Relaxed point defects in InCdLiI4 (Pnma)

Each is one defect in a periodic cell, named by the atoms that it adds and removes. Nearby atoms may have rearranged, and its site needn't be the most stable one. Unless it was free, the lattice is the bulk crystal's, which may come from another functional.

One interstitial Cd atom (Cd13I48In12Li12, charge +2), relaxed in r2SCAN:
85
Lattice="0 -12.9808 0 -13.6748 0 0 0 0 -16.7207" pbc="T T T"
I -5.133 -11.935 -16.196
I -5.085 -7.591 -16.244
I -5.122 -3.213 -16.185
Li -11.198 -1.108 -15.832
I -1.136 -11.686 -15.563
I -1.108 -3.452 -15.56
Li -12.455 -9.635 -15.318
I -1.041 -7.577 -15.328
Li -12.429 -5.531 -15.323
Cd -7.971 -11.776 -15.196
Cd -7.953 -3.385 -15.17
Cd -7.927 -7.579 -15.122
Cd -1.752 -1.078 -14.293
I -10.749 -11.886 -14.193
I -10.746 -7.582 -14.207
I -10.729 -3.289 -14.177
In -3.212 -9.63 -13.764
In -3.185 -5.511 -13.791
I -7.149 -9.742 -13.208
I -7.139 -5.425 -13.205
I -7.16 -1.096 -13.119
In -4.225 -1.097 -12.991
I -0.438 -9.769 -11.832
I -0.432 -5.376 -11.834
I -0.228 -1.073 -11.82
In -10.023 -9.73 -11.319
In -10.016 -5.429 -11.307
In -10.112 -1.079 -11.057
I -4.053 -11.967 -10.821
I -4.038 -7.581 -10.834
I -4.055 -3.193 -10.823
Cd -1.229 -7.57 -9.951
Cd -1.161 -11.855 -9.908
Cd -1.158 -3.289 -9.911
Li -5.961 -9.638 -9.761
Li -5.962 -5.522 -9.779
I -7.984 -11.886 -9.66
I -8.014 -7.583 -9.668
I -7.989 -3.257 -9.666
Li -6.052 -1.082 -9.603
I -11.998 -11.891 -8.855
I -12.043 -7.576 -8.881
I -11.993 -3.243 -8.859
I -1.736 -9.748 -7.875
I -1.742 -5.398 -7.872
I -1.715 -1.085 -7.941
I -5.75 -5.399 -6.957
I -5.756 -9.737 -6.945
I -5.767 -1.082 -6.876
Li -7.836 -11.876 -6.808
Cd -12.53 -9.698 -6.762
Li -7.816 -7.568 -6.786
Cd -12.532 -5.443 -6.763
Li -7.834 -3.267 -6.819
Cd -12.526 -1.079 -6.754
I -9.731 -9.729 -5.887
I -9.723 -5.41 -5.894
I -9.728 -1.078 -5.87
In -3.675 -11.87 -5.353
In -3.671 -3.273 -5.358
In -3.66 -7.566 -5.345
I -13.347 -11.889 -4.907
I -13.354 -7.572 -4.896
I -13.342 -3.253 -4.904
I -6.476 -7.574 -3.484
I -6.478 -11.925 -3.393
I -6.469 -3.221 -3.398
In -10.476 -11.877 -3.1
In -10.494 -7.57 -3.054
In -10.454 -3.264 -3.107
I -2.855 -9.727 -2.509
I -2.843 -5.415 -2.501
I -2.758 -1.081 -2.535
Li -0.906 -11.868 -1.757
Li -0.894 -3.276 -1.761
Cd -5.64 -9.726 -1.627
Cd -5.635 -5.425 -1.616
Cd -5.497 -1.084 -1.603
Li -0.964 -7.569 -1.482
I -12.552 -1.081 -1.471
I -12.531 -9.718 -1.418
I -12.524 -5.425 -1.417
I -8.493 -9.694 -0.521
I -8.494 -5.448 -0.504
I -8.558 -1.103 -0.369

One interstitial Cd atom (Cd13I48In12Li12, charge +1, atomic moments summing to 0.6 μB), loosely relaxed in r2SCAN:
85
Lattice="0 -12.9808 0 -13.6748 0 0 0 0 -16.7207" pbc="T T T"
I -5.151 -11.951 -16.162
I -5.087 -7.587 -16.215
I -5.145 -3.205 -16.155
Li -11.209 -1.09 -15.837
I -1.072 -11.666 -15.576
I -1.056 -3.492 -15.58
I -1.055 -7.582 -15.354
Li -12.532 -9.663 -15.343
Li -12.517 -5.501 -15.343
Cd -8.032 -11.829 -15.149
Cd -7.953 -7.577 -15.104
Cd -8.023 -3.33 -15.13
I -10.859 -11.822 -14.261
I -10.844 -3.336 -14.252
I -10.771 -7.58 -14.215
Cd -1.724 -1.092 -14.195
In -3.139 -9.71 -13.78
In -3.126 -5.439 -13.789
I -7.176 -9.746 -13.208
I -7.159 -5.419 -13.208
I -7.636 -1.087 -13.163
In -4.326 -1.076 -13.219
I -0.397 -9.756 -11.823
I -0.388 -5.393 -11.823
I -0.099 -1.083 -11.734
In -10 -9.738 -11.324
In -9.995 -5.419 -11.314
In -10.159 -1.087 -11.09
I -4.003 -11.936 -10.796
I -4.038 -7.577 -10.832
I -3.997 -3.219 -10.815
Cd -1.183 -11.865 -9.916
Cd -1.24 -7.572 -9.945
Cd -1.18 -3.279 -9.922
Li -5.905 -9.676 -9.781
Li -5.907 -5.478 -9.793
I -7.961 -11.899 -9.681
I -7.99 -7.579 -9.686
I -7.96 -3.248 -9.686
Li -5.963 -1.083 -9.661
I -12.026 -7.571 -8.872
I -11.994 -11.861 -8.802
I -11.991 -3.277 -8.804
I -1.694 -1.083 -7.887
I -1.733 -9.729 -7.843
I -1.733 -5.412 -7.847
I -5.744 -5.398 -6.955
I -5.745 -9.736 -6.947
I -5.763 -1.083 -6.891
Li -7.836 -11.872 -6.843
Cd -12.516 -9.701 -6.761
Li -7.818 -7.567 -6.807
Cd -12.52 -5.439 -6.761
Li -7.835 -3.27 -6.847
Cd -12.534 -1.08 -6.737
I -9.698 -9.737 -5.884
I -9.697 -5.407 -5.882
I -9.722 -1.075 -5.874
In -3.664 -11.877 -5.357
In -3.653 -7.565 -5.353
In -3.659 -3.263 -5.362
I -13.341 -11.881 -4.886
I -13.325 -7.571 -4.893
I -13.333 -3.263 -4.876
I -6.454 -7.576 -3.466
I -6.454 -11.925 -3.392
I -6.449 -3.224 -3.393
In -10.464 -11.88 -3.084
In -10.445 -7.573 -3.053
In -10.45 -3.255 -3.093
I -2.849 -9.731 -2.498
I -2.838 -5.418 -2.49
I -2.763 -1.085 -2.518
Li -0.892 -11.853 -1.715
Li -0.88 -3.296 -1.721
Cd -5.633 -9.728 -1.587
Cd -5.63 -5.429 -1.581
Cd -5.5 -1.088 -1.581
I -12.502 -9.695 -1.458
Li -0.944 -7.568 -1.493
I -12.486 -5.455 -1.458
I -12.555 -1.082 -1.481
I -8.493 -9.712 -0.5
I -8.487 -5.433 -0.491
I -8.602 -1.094 -0.449

One interstitial In atom (Cd12I48In13Li12, charge +3), relaxed in r2SCAN:
85
Lattice="0 -12.9808 0 -13.6748 0 0 0 0 -16.7207" pbc="T T T"
I -5.271 -7.569 -16.262
I -5.064 -3.264 -16.311
I -5.27 -11.936 -16.25
I -1.196 -11.882 -15.306
I -1.197 -7.61 -15.321
Li -12.749 -9.742 -15.221
I -1.123 -3.259 -15.225
Cd -7.71 -3.256 -15.053
Cd -8.067 -11.859 -15.022
Cd -8.076 -7.634 -15.046
Li -12.909 -5.542 -14.995
Li -12.922 -0.974 -14.976
I -10.761 -3.266 -14.756
I -10.848 -11.92 -14.174
I -10.86 -7.582 -14.198
In -3.235 -9.739 -13.605
In -3.236 -5.434 -13.617
In -3.241 -1.082 -13.619
I -7.192 -9.739 -13.189
I -7.219 -5.446 -13.232
I -7.21 -1.077 -13.222
I -0.334 -9.742 -11.815
I -0.334 -5.428 -11.802
I -0.329 -1.082 -11.805
In -10.071 -9.735 -11.373
In -9.967 -5.445 -11.178
In -9.97 -1.059 -11.182
I -3.954 -11.915 -10.82
I -3.959 -7.58 -10.807
I -3.989 -3.256 -10.842
Cd -1.184 -3.256 -9.977
Cd -1.142 -11.883 -9.945
Li -5.783 -9.743 -9.919
Cd -1.145 -7.609 -9.936
Li -5.807 -5.438 -9.837
Li -5.809 -1.071 -9.844
I -7.94 -11.925 -9.714
I -7.942 -7.559 -9.703
I -7.919 -3.261 -9.716
I -11.927 -11.92 -8.827
I -11.925 -7.568 -8.821
I -11.972 -3.255 -8.764
I -1.728 -5.406 -7.854
I -1.727 -1.106 -7.862
I -1.606 -9.75 -7.832
I -5.574 -9.75 -7.063
I -5.7 -5.435 -6.983
Li -7.563 -3.257 -6.967
I -5.706 -1.074 -6.993
Li -7.566 -11.739 -6.896
Li -7.558 -7.753 -6.886
Cd -12.627 -5.463 -6.826
Cd -12.627 -1.046 -6.83
Cd -12.436 -9.746 -6.734
I -9.621 -9.751 -5.827
I -9.688 -5.366 -5.784
I -9.689 -1.149 -5.789
In -3.683 -3.252 -5.459
In -3.581 -11.925 -5.365
In -3.578 -7.577 -5.369
I -13.266 -11.94 -4.864
I -13.267 -7.558 -4.862
I -13.203 -3.255 -4.784
In -10.316 -3.253 -3.903
I -6.502 -11.931 -3.513
I -6.5 -7.583 -3.52
I -6.468 -3.259 -3.493
In -10.511 -11.794 -2.928
In -10.503 -7.713 -2.934
I -3.009 -9.753 -2.52
I -2.755 -5.45 -2.484
I -2.748 -1.067 -2.472
Cd -5.545 -5.463 -1.694
Cd -5.54 -1.065 -1.68
Cd -5.841 -9.757 -1.599
Li -1.355 -11.698 -1.357
I -12.694 -9.75 -1.381
Li -1.355 -7.797 -1.372
Li -1.186 -3.258 -1.304
I -12.569 -5.411 -1.212
I -12.568 -1.106 -1.203
In -10.622 -3.258 -1.042
I -8.514 -5.401 -0.571
I -8.513 -1.118 -0.558
I -8.65 -9.757 -0.461

One interstitial In atom (Cd12I48In13Li12, charge +1), relaxed in r2SCAN:
85
Lattice="0 -12.9808 0 -13.6748 0 0 0 0 -16.7207" pbc="T T T"
I -5.251 -3.249 -16.44
I -5.164 -11.92 -16.265
I -5.161 -7.553 -16.261
I -1.061 -11.846 -15.394
I -1.061 -7.63 -15.385
I -1.238 -3.246 -15.379
Li -12.486 -9.74 -15.255
Li -12.618 -5.421 -15.323
Cd -8.241 -3.243 -15.315
Li -12.621 -1.076 -15.321
Cd -8.033 -11.859 -15.223
Cd -8.029 -7.612 -15.223
I -10.963 -3.246 -14.28
I -10.815 -11.917 -14.229
I -10.811 -7.556 -14.235
In -2.899 -5.671 -13.864
In -2.905 -0.822 -13.868
In -3.251 -9.741 -13.575
I -7.201 -9.738 -13.291
I -7.299 -5.365 -13.326
I -7.301 -1.122 -13.324
In -4.773 -3.247 -13.183
I -0.373 -9.738 -11.821
I -0.414 -5.376 -11.792
I -0.418 -1.116 -11.792
In -10.034 -9.738 -11.398
In -10.046 -5.4 -11.23
In -10.047 -1.096 -11.235
I -3.98 -11.909 -10.825
I -3.979 -7.566 -10.83
I -4.044 -3.248 -10.135
Cd -1.168 -11.889 -9.903
Cd -1.168 -7.59 -9.904
I -7.955 -11.909 -9.757
Li -5.844 -9.736 -9.837
I -7.953 -7.564 -9.757
Cd -1.125 -3.247 -9.818
Li -5.88 -5.503 -9.652
I -7.972 -3.247 -9.694
Li -5.871 -0.981 -9.656
I -11.972 -11.895 -8.845
I -11.972 -7.58 -8.846
I -11.978 -3.245 -8.821
I -1.676 -9.74 -7.841
I -1.645 -5.464 -7.779
I -1.643 -1.033 -7.777
I -5.74 -9.734 -7.026
Li -7.836 -11.866 -6.877
Li -7.836 -7.606 -6.876
I -5.765 -5.46 -6.89
I -5.763 -1.029 -6.893
Cd -12.48 -9.737 -6.751
Li -7.801 -3.243 -6.816
Cd -12.486 -5.434 -6.712
Cd -12.481 -1.058 -6.713
I -9.691 -9.736 -5.852
I -9.696 -5.421 -5.858
I -9.696 -1.072 -5.857
In -3.654 -11.858 -5.363
In -3.649 -7.61 -5.359
In -3.652 -3.246 -5.383
I -13.312 -11.87 -4.856
I -13.316 -7.606 -4.856
I -13.32 -3.243 -4.876
I -6.561 -3.245 -3.564
I -6.513 -11.839 -3.507
I -6.512 -7.632 -3.503
In -10.524 -11.894 -3.009
In -10.521 -7.575 -3.018
In -10.517 -3.247 -3.042
I -2.887 -5.422 -2.565
I -2.885 -1.075 -2.571
I -2.842 -9.736 -2.472
Cd -5.71 -5.443 -1.741
Cd -5.708 -1.048 -1.743
Li -0.972 -11.904 -1.584
Cd -5.636 -9.736 -1.592
Li -0.972 -7.57 -1.58
Li -1.017 -3.247 -1.547
I -12.554 -9.737 -1.367
I -12.623 -5.398 -1.405
I -12.622 -1.099 -1.403
I -8.557 -9.734 -0.559
I -8.601 -5.444 -0.58
I -8.6 -1.045 -0.579

One interstitial In atom (Cd12I48In13Li12, charge +2, atomic moments summing to 0.7 μB), loosely relaxed in r2SCAN:
85
Lattice="0 -12.9808 0 -13.6748 0 0 0 0 -16.7207" pbc="T T T"
I -5.102 -3.263 -16.274
I -5.189 -11.909 -16.225
I -5.191 -7.596 -16.222
I -1.187 -11.858 -15.29
I -1.185 -7.631 -15.299
Li -12.719 -9.743 -15.201
I -1.131 -3.255 -15.244
Cd -8.034 -11.871 -15.054
Cd -8.039 -7.633 -15.061
Li -12.888 -5.545 -15.027
Cd -7.791 -3.264 -15.028
Li -12.892 -0.966 -15.018
I -10.797 -3.255 -14.521
I -10.84 -11.911 -14.175
I -10.844 -7.584 -14.183
In -3.255 -9.742 -13.624
In -3.226 -5.431 -13.626
In -3.23 -1.079 -13.633
I -7.195 -9.746 -13.198
I -7.19 -5.445 -13.214
I -7.195 -1.085 -13.215
I -0.358 -9.741 -11.823
I -0.35 -5.434 -11.828
I -0.345 -1.082 -11.827
In -10.07 -9.744 -11.374
In -9.956 -5.445 -11.229
In -9.962 -1.069 -11.234
I -3.978 -11.91 -10.815
I -3.975 -7.58 -10.813
I -3.98 -3.256 -10.844
Cd -1.176 -3.257 -9.981
Cd -1.159 -11.887 -9.939
Li -5.809 -9.742 -9.895
Cd -1.16 -7.604 -9.935
Li -5.816 -5.443 -9.831
Li -5.817 -1.07 -9.837
I -7.949 -11.924 -9.717
I -7.951 -7.571 -9.712
I -7.911 -3.261 -9.731
I -11.944 -11.916 -8.861
I -11.943 -7.585 -8.855
I -11.989 -3.256 -8.86
I -1.701 -5.41 -7.862
I -1.696 -1.11 -7.862
I -1.639 -9.745 -7.826
I -5.651 -9.746 -7.038
I -5.686 -5.426 -6.982
Li -7.617 -3.254 -6.973
I -5.684 -1.082 -6.988
Li -7.658 -11.805 -6.886
Li -7.654 -7.686 -6.881
Cd -12.567 -5.443 -6.831
Cd -12.565 -1.072 -6.837
Cd -12.443 -9.747 -6.747
I -9.663 -1.115 -5.952
I -9.661 -5.401 -5.938
I -9.646 -9.744 -5.804
In -3.602 -11.912 -5.366
In -3.605 -7.584 -5.362
In -3.67 -3.252 -5.417
I -13.263 -11.939 -4.883
I -13.276 -7.559 -4.874
I -13.186 -3.252 -4.851
In -10.147 -3.252 -3.912
I -6.488 -11.914 -3.491
I -6.492 -7.586 -3.49
I -6.514 -3.255 -3.474
In -10.527 -11.845 -2.952
In -10.526 -7.653 -2.96
I -2.941 -9.751 -2.489
I -2.812 -5.438 -2.492
I -2.813 -1.088 -2.485
Cd -5.761 -9.751 -1.58
Cd -5.595 -5.462 -1.63
Cd -5.594 -1.058 -1.628
Li -1.26 -11.765 -1.368
I -12.631 -9.751 -1.368
Li -1.26 -7.736 -1.376
Li -1.181 -3.259 -1.334
I -12.677 -5.486 -1.234
I -12.674 -1.027 -1.227
In -10.714 -3.259 -0.92
I -8.594 -9.752 -0.477
I -8.488 -5.464 -0.469
I -8.481 -1.053 -0.47

I in place of one Li atom (Cd12I49In12Li11, charge -2), relaxed in r2SCAN:
84
Lattice="0 -12.9808 0 -13.6748 0 0 0 0 -16.7207" pbc="T T T"
I -5.163 -11.905 -16.195
I -5.181 -7.608 -16.195
I -5.174 -3.236 -16.184
I -1.155 -11.908 -15.395
Cd -8.089 -11.912 -15.25
Li -12.796 -9.753 -15.293
Cd -8.127 -7.557 -15.275
Cd -8.124 -3.278 -15.272
Li -12.782 -1.064 -15.308
I -1.205 -7.652 -15.231
Li -12.85 -5.408 -15.172
I -1.193 -3.156 -15.234
I -10.939 -7.549 -14.394
I -10.936 -3.285 -14.393
I -10.893 -11.904 -14.289
In -3.234 -9.801 -13.564
In -3.271 -5.405 -13.586
In -3.239 -1.03 -13.572
I -7.306 -9.653 -13.453
I -7.308 -1.187 -13.444
I -7.279 -5.422 -13.306
I -0.31 -9.809 -11.865
I -0.232 -5.406 -11.883
I -0.342 -1.048 -11.847
In -10.157 -9.6 -11.587
In -10.165 -1.232 -11.583
In -9.94 -5.4 -11.323
I -3.818 -7.543 -11.031
I -3.878 -3.29 -10.954
I -8.209 -11.921 -10.691
I -4.003 -11.895 -10.59
Cd -1.061 -7.585 -10.005
Cd -1.115 -3.261 -9.975
Cd -1.067 -11.925 -9.892
I -7.861 -7.671 -9.756
Li -5.929 -5.393 -9.678
I -7.914 -3.165 -9.747
Li -6.285 -10.147 -9.331
Li -6.391 -0.56 -9.194
I -11.738 -11.949 -8.82
I -11.882 -7.506 -8.843
I -11.944 -3.297 -8.828
I -1.416 -9.757 -7.896
I -1.729 -5.442 -7.943
I -1.526 -1.103 -7.875
I -7.127 -11.728 -7.244
I -4.888 -8.85 -7.2
I -5.171 -1.82 -6.999
Li -7.507 -7.806 -6.903
I -6.044 -5.394 -6.883
Li -7.8 -3.206 -6.859
Cd -12.36 -9.762 -6.755
Cd -12.56 -5.415 -6.704
Cd -12.433 -1.095 -6.725
In -4.265 -11.84 -5.924
I -9.81 -5.381 -5.797
I -9.755 -9.509 -5.553
I -9.747 -1.24 -5.634
In -3.555 -3.685 -5.136
In -3.437 -7.124 -5.05
I -13.286 -11.907 -4.874
I -13.414 -7.56 -4.848
I -13.422 -3.266 -4.842
I -6.407 -7.58 -3.453
I -6.461 -11.929 -3.396
I -6.425 -3.297 -3.409
In -10.408 -11.9 -3.104
In -10.569 -3.291 -3.071
In -10.598 -7.499 -3.002
I -2.815 -9.707 -2.517
I -2.818 -1.116 -2.521
I -2.775 -5.404 -2.003
Cd -5.595 -9.759 -1.597
Cd -5.585 -1.093 -1.576
Li -0.999 -11.91 -1.548
Cd -5.635 -5.433 -1.517
I -12.588 -9.733 -1.385
I -12.588 -1.072 -1.392
Li -0.995 -7.639 -1.33
Li -1 -3.151 -1.341
I -12.654 -5.396 -1.247
I -8.581 -9.749 -0.633
I -8.564 -5.417 -0.59
I -8.58 -1.087 -0.627

I in place of one Cd atom (Cd11I49In12Li12, charge +1), loosely relaxed in r2SCAN:
84
Lattice="0 -12.9808 0 -13.6748 0 0 0 0 -16.7207" pbc="T T T"
I -5.026 -11.948 -16.428
I -4.937 -7.531 -16.374
I -5.1 -3.205 -16.292
Li -12.832 -9.633 -15.375
Li -12.926 -5.193 -15.364
I -1.192 -3.18 -15.392
Li -12.692 -1.326 -15.418
I -0.848 -11.883 -15.309
Cd -7.73 -7.616 -15.312
I -0.971 -7.527 -15.344
I -9.965 -12.627 -15.24
Cd -7.881 -3.371 -14.985
I -10.819 -3.515 -14.27
In -3.014 -9.79 -13.858
I -10.413 -7.821 -13.908
In -3.264 -5.412 -13.673
In -3.288 -0.993 -13.725
I -6.794 -9.989 -13.563
I -7.045 -5.591 -13.265
I -7.031 -1.302 -13.162
I -11.205 -11.405 -12.722
In -8.993 -9.795 -11.901
I -0.407 -5.4 -11.79
I -0.413 -1.033 -11.788
I -0.615 -9.601 -11.689
In -9.803 -1.422 -11.45
In -10.309 -5.415 -11.375
I -3.918 -3.236 -10.94
I -4.034 -11.935 -10.838
I -4.155 -7.525 -10.776
Li -5.903 -1.268 -10.131
I -8.097 -11.836 -9.957
I -8.338 -7.855 -10.004
Cd -1.235 -11.881 -9.858
Cd -1.119 -3.196 -9.922
Li -5.61 -9.83 -9.767
Cd -1.343 -7.472 -9.806
Li -5.611 -5.233 -9.83
I -7.955 -3.484 -9.731
I -12.048 -11.824 -8.772
I -12.106 -7.534 -8.773
I -11.979 -3.203 -8.81
I -1.816 -9.711 -7.773
I -1.791 -5.308 -7.825
I -1.749 -1.065 -7.815
I -5.863 -1.019 -7.215
I -5.865 -9.684 -7.017
I -5.813 -5.436 -7.037
Li -7.859 -3.224 -6.911
Cd -12.557 -9.692 -6.682
Cd -12.509 -5.389 -6.73
Cd -12.529 -1.013 -6.733
Li -7.704 -11.866 -6.35
Li -7.687 -7.536 -6.176
I -9.684 -5.365 -5.866
I -9.721 -1.047 -5.827
I -9.735 -9.696 -5.716
In -3.679 -11.85 -5.484
In -3.786 -3.173 -5.518
In -3.548 -7.518 -5.365
I -13.338 -3.227 -4.907
I -13.35 -11.856 -4.83
I -13.368 -7.518 -4.84
I -6.525 -11.91 -3.572
I -6.437 -7.476 -3.542
I -6.543 -3.083 -3.422
In -10.517 -3.25 -3.07
In -10.438 -11.864 -2.998
In -10.347 -7.53 -2.914
I -2.846 -9.706 -2.657
I -2.685 -1.061 -2.748
I -2.845 -5.327 -2.643
Cd -5.34 -1.007 -1.698
Li -0.894 -11.864 -1.569
Cd -5.634 -9.767 -1.647
Li -0.896 -7.528 -1.594
Cd -5.614 -5.311 -1.648
Li -0.959 -3.243 -1.587
I -12.596 -1.108 -1.466
I -12.502 -9.682 -1.406
I -12.574 -5.369 -1.385
I -8.423 -9.576 -0.667
I -8.467 -5.377 -0.472
I -8.654 -1.2 -0.5

I in place of one Cd atom (Cd11I49In12Li12, charge -1), loosely relaxed in r2SCAN:
84
Lattice="0 -12.9808 0 -13.6748 0 0 0 0 -16.7207" pbc="T T T"
I -5.252 -11.898 -16.27
I -5.055 -7.559 -16.269
I -5.053 -3.259 -16.273
I -1.687 -11.897 -15.685
Li -12.509 -9.156 -15.606
Li -12.51 -1.661 -15.607
I -1.089 -7.559 -15.399
I -1.095 -3.258 -15.391
Li -12.743 -5.408 -15.265
Cd -7.891 -7.685 -15.127
Cd -7.891 -3.131 -15.123
I -12.572 -11.9 -14.695
I -10.742 -7.554 -14.247
I -10.741 -3.266 -14.245
I -9.75 -11.907 -13.894
In -3.136 -5.412 -13.675
In -3.517 -9.63 -13.534
In -3.507 -1.185 -13.538
I -7.172 -5.409 -13.292
I -6.948 -9.56 -13.055
I -6.946 -1.259 -13.057
I -0.421 -9.703 -11.789
I -0.325 -5.414 -11.837
I -0.415 -1.11 -11.782
In -9.826 -9.67 -11.404
In -9.822 -1.155 -11.394
In -9.844 -5.411 -11.249
I -3.988 -11.899 -10.868
I -3.952 -7.529 -10.778
I -3.95 -3.289 -10.791
Li -5.952 -9.675 -9.978
Li -5.946 -1.141 -9.974
Cd -1.15 -11.897 -9.939
Cd -1.12 -7.566 -9.907
Cd -1.122 -3.253 -9.911
I -7.945 -11.899 -9.709
Li -5.806 -5.416 -9.722
I -7.888 -7.487 -9.554
I -7.884 -3.337 -9.559
I -11.93 -11.897 -8.853
I -11.912 -7.575 -8.852
I -11.907 -3.246 -8.862
I -1.623 -5.406 -7.858
I -1.651 -9.752 -7.833
I -1.65 -1.069 -7.833
I -5.664 -9.741 -7.04
I -5.656 -1.077 -7.044
I -5.574 -5.409 -6.911
Li -7.716 -11.905 -6.849
Cd -12.432 -9.732 -6.763
Cd -12.371 -5.411 -6.776
Cd -12.426 -1.089 -6.778
Li -7.676 -7.547 -6.706
Li -7.669 -3.27 -6.706
I -9.567 -5.408 -5.852
I -9.625 -9.751 -5.829
I -9.619 -1.072 -5.841
In -3.668 -11.901 -5.396
In -3.547 -7.621 -5.363
In -3.543 -3.204 -5.363
I -13.248 -11.906 -4.897
I -13.24 -7.546 -4.919
I -13.227 -3.268 -4.928
I -6.493 -11.895 -3.552
I -6.401 -7.585 -3.528
I -6.407 -3.23 -3.531
In -10.3 -11.905 -3.023
In -10.292 -7.56 -2.908
In -10.283 -3.256 -2.917
I -2.877 -9.72 -2.571
I -2.884 -1.093 -2.576
I -2.806 -5.406 -2.546
Li -1 -11.902 -1.813
Cd -5.715 -9.786 -1.559
Cd -5.654 -5.407 -1.631
Cd -5.721 -1.029 -1.558
I -12.584 -9.707 -1.547
Li -0.967 -7.531 -1.547
Li -0.968 -3.282 -1.537
I -12.593 -1.119 -1.548
I -12.503 -5.408 -1.37
I -8.533 -9.639 -0.535
I -8.453 -5.408 -0.513
I -8.534 -1.176 -0.536

I in place of one Cd atom (Cd11I49In12Li12, charge -3), relaxed in r2SCAN:
84
Lattice="0 -12.9808 0 -13.6748 0 0 0 0 -16.7207" pbc="T T T"
I -5.217 -11.918 -16.3
I -5.068 -7.547 -16.305
I -5.089 -3.306 -16.208
I -10.82 -11.986 -15.686
Li -12.661 -9.924 -15.565
Li -12.644 -1.057 -15.522
I -1.195 -11.894 -15.413
I -1.174 -7.577 -15.355
Li -12.663 -5.322 -15.351
Cd -7.953 -7.635 -15.289
I -1.153 -3.259 -15.33
Cd -8.028 -3.086 -15.024
I -10.925 -7.637 -14.937
I -10.891 -3.202 -14.376
In -3.366 -9.769 -13.809
In -3.18 -5.429 -13.776
In -3.397 -1.046 -13.729
I -7.18 -9.563 -13.277
I -7.359 -5.422 -13.327
I -7.102 -1.079 -13.175
I -10.776 -11.173 -12.122
In -9.849 -8.435 -11.992
I -0.317 -5.425 -11.866
I -0.606 -9.684 -11.85
I -0.344 -1.029 -11.847
In -9.769 -1.035 -11.313
In -9.952 -5.412 -11.144
I -4.006 -11.923 -10.866
I -4.063 -7.551 -10.853
I -3.927 -3.262 -10.905
Cd -1.249 -7.559 -9.954
Cd -1.111 -3.217 -10.017
Cd -1.161 -11.9 -9.941
Li -6.012 -9.809 -9.859
Li -5.88 -1.137 -9.85
Li -5.786 -5.479 -9.727
I -7.764 -3.368 -9.552
I -7.835 -12.031 -9.516
I -7.83 -7.54 -9.425
I -11.948 -7.663 -8.893
I -11.915 -3.238 -8.873
I -11.974 -11.971 -8.676
I -1.681 -9.764 -7.858
I -1.649 -5.407 -7.937
I -1.692 -1.124 -7.9
I -5.61 -9.793 -6.977
I -5.582 -1.179 -6.951
Cd -12.352 -5.45 -6.904
I -5.526 -5.436 -6.925
Li -7.728 -3.26 -6.754
Li -7.719 -12.001 -6.695
Cd -12.415 -9.81 -6.659
Cd -12.437 -1.066 -6.659
Li -7.702 -7.645 -6.627
I -9.56 -5.437 -5.91
I -9.613 -9.779 -5.773
I -9.596 -1.143 -5.799
In -3.579 -11.955 -5.361
In -3.552 -7.629 -5.435
In -3.521 -3.268 -5.407
I -13.259 -7.531 -4.988
I -13.246 -3.334 -4.99
I -13.373 -11.929 -4.833
I -6.457 -11.978 -3.606
I -6.335 -7.572 -3.622
I -6.314 -3.295 -3.579
In -10.36 -7.621 -2.975
In -10.363 -3.263 -3.028
I -2.865 -9.764 -2.581
I -2.793 -5.434 -2.517
I -2.867 -1.124 -2.517
In -10.379 -11.984 -2.068
Cd -5.63 -9.842 -1.663
I -12.747 -9.612 -1.624
Cd -5.656 -5.416 -1.631
I -12.753 -1.305 -1.594
Cd -5.636 -1.069 -1.571
Li -1.032 -11.936 -1.549
Li -0.989 -7.468 -1.445
I -12.59 -5.401 -1.442
Li -1.042 -3.375 -1.435
I -8.41 -9.562 -0.794
I -8.419 -1.39 -0.701
I -8.483 -5.421 -0.628
